Relaxed structures: LiH2SeI

In LiH2SeI, one Se atom in 8 was replaced by Cl, As or Sb. All runs used one cell of 40 atoms, in which the atoms and the lattice relaxed.

LiH2SeI (Pmma), relaxed in PBEsol (our DFT code):
{"group": "Pmma", "cell": {"a": 7.373, "b": 4.241, "c": 6.453}, "sites": [["H", "4k", 0.25, 0.2476, 0.4693], ["I", "2f", 0.25, 0.5, 0.8414], ["Li", "2a", 0, 0, 0], ["Se", "2e", 0.25, 0, 0.3033]]}

LiH2SeI (Pmma), relaxed in r2SCAN (VASP):
{"group": "Pmma", "cell": {"a": 7.401, "b": 4.291, "c": 6.717}, "sites": [["H", "4k", 0.25, 0.2437, 0.4589], ["I", "2f", 0.25, 0.5, 0.8462], ["Li", "2a", 0, 0, 0], ["Se", "2e", 0.25, 0, 0.3037]]}

Cl substituting for Se in LiH2SeI (Pmma), 1 in 8, relaxed in PBEsol (our DFT code):
{"group": "Fmm2", "cell": {"a": 14.834, "b": 16.925, "c": 12.976}, "sites": [["Cl", "4a", 0, 0, 0.2798], ["H", "8c", 0, 0.0625, 0.8495], ["H", "8c", 0, 0.1405, 0.4057], ["H", "8c", 0, 0.1689, 0.338], ["H", "8c", 0, 0.1993, 0.8459], ["H", "16e", 0.2366, 0.0617, 0.3978], ["H", "16e", 0.2468, 0.1879, 0.3863], ["I", "8c", 0, 0.1247, 0.0278], ["I", "8c", 0, 0.1375, 0.5535], ["I", "16e", 0.2485, 0.1253, 0.2059], ["Li", "8d", 0.1034, 0, 0.1511], ["Li", "8d", 0.1411, 0, 0.6385], ["Li", "16e", 0.1285, 0.2352, 0.1172], ["Se", "4a", 0, 0, 0.7664], ["Se", "8b", 0.25, 0.25, 0.4691], ["Se", "8c", 0, 0.2455, 0.255], ["Se", "8d", 0.249, 0, 0.9786]]}

As substituting for Se in LiH2SeI (Pmma), 1 in 8, spin-polarized, relaxed in PBEsol (our DFT code):
{"group": "Fmm2", "cell": {"a": 14.491, "b": 16.931, "c": 13.135}, "sites": [["As", "4a", 0, 0, 0.2753], ["H", "8c", 0, 0.0623, 0.8589], ["H", "8c", 0, 0.0647, 0.3568], ["H", "8c", 0, 0.1859, 0.363], ["H", "8c", 0, 0.1895, 0.8576], ["H", "16e", 0.2438, 0.062, 0.3896], ["H", "16e", 0.2488, 0.188, 0.8934], ["I", "8c", 0, 0.1268, 0.0372], ["I", "8c", 0, 0.1271, 0.5559], ["I", "16e", 0.2434, 0.1231, 0.2055], ["Li", "8d", 0.1183, 0, 0.1063], ["Li", "8d", 0.1254, 0, 0.6299], ["Li", "16e", 0.1246, 0.2491, 0.6279], ["Se", "4a", 0, 0, 0.7775], ["Se", "8b", 0.25, 0.25, 0.4746], ["Se", "8c", 0, 0.2461, 0.2793], ["Se", "8d", 0.2447, 0, 0.4712]]}

As substituting for Se in LiH2SeI (Pmma), 1 in 8, spin-polarized, relaxed in r2SCAN (VASP):
{"group": "Fmm2", "cell": {"a": 14.605, "b": 17.129, "c": 13.68}, "sites": [["As", "4a", 0, 0, 0.2775], ["H", "8c", 0, 0.0611, 0.8548], ["H", "8c", 0, 0.0635, 0.3546], ["H", "8c", 0, 0.1882, 0.8475], ["H", "8c", 0, 0.1896, 0.3599], ["H", "16e", 0.2452, 0.061, 0.3953], ["H", "16e", 0.2491, 0.1889, 0.8982], ["I", "8c", 0, 0.1258, 0.0387], ["I", "8c", 0, 0.1273, 0.5591], ["I", "16e", 0.2442, 0.1234, 0.2023], ["Li", "8d", 0.1187, 0, 0.1066], ["Li", "8d", 0.1256, 0, 0.6323], ["Li", "16e", 0.1249, 0.2488, 0.1265], ["Se", "4a", 0, 0, 0.7786], ["Se", "8b", 0.25, 0.25, 0.4741], ["Se", "8c", 0, 0.2459, 0.2782], ["Se", "8d", 0.2447, 0, 0.4716]]}

Sb substituting for Se in LiH2SeI (Pmma), 1 in 8, spin-polarized, relaxed in PBEsol (our DFT code):
{"group": "Fmm2", "cell": {"a": 14.517, "b": 16.958, "c": 13.272}, "sites": [["H", "8c", 0, 0.0622, 0.8591], ["H", "8c", 0, 0.0719, 0.3683], ["H", "8c", 0, 0.1854, 0.3624], ["H", "8c", 0, 0.1899, 0.8566], ["H", "16e", 0.2407, 0.0619, 0.3867], ["H", "16e", 0.2483, 0.1881, 0.8942], ["I", "8c", 0, 0.127, 0.0349], ["I", "8c", 0, 0.1281, 0.5625], ["I", "16e", 0.2433, 0.1231, 0.2033], ["Li", "8d", 0.1212, 0, 0.0973], ["Li", "8d", 0.125, 0, 0.6324], ["Li", "16e", 0.125, 0.2491, 0.6293], ["Sb", "4a", 0, 0, 0.2768], ["Se", "4a", 0, 0, 0.7786], ["Se", "8b", 0.25, 0.25, 0.4744], ["Se", "8c", 0, 0.2454, 0.2798], ["Se", "8d", 0.2398, 0, 0.4675]]}

Sb substituting for Se in LiH2SeI (Pmma), 1 in 8, spin-polarized, relaxed in r2SCAN (VASP):
{"group": "Fmm2", "cell": {"a": 14.636, "b": 17.153, "c": 13.855}, "sites": [["H", "8c", 0, 0.061, 0.855], ["H", "8c", 0, 0.0709, 0.3653], ["H", "8c", 0, 0.1863, 0.8436], ["H", "8c", 0, 0.1919, 0.3608], ["H", "16e", 0.243, 0.0609, 0.3937], ["H", "16e", 0.246, 0.1892, 0.8989], ["I", "8c", 0, 0.1265, 0.0358], ["I", "8c", 0, 0.1275, 0.565], ["I", "16e", 0.2436, 0.1237, 0.1999], ["Li", "8d", 0.1191, 0, 0.0973], ["Li", "8d", 0.1272, 0, 0.6364], ["Li", "16e", 0.1253, 0.2483, 0.6279], ["Sb", "4a", 0, 0, 0.2786], ["Se", "4a", 0, 0, 0.7796], ["Se", "8b", 0.25, 0.25, 0.4739], ["Se", "8c", 0, 0.2461, 0.2782], ["Se", "8d", 0.2414, 0, 0.4689]]}
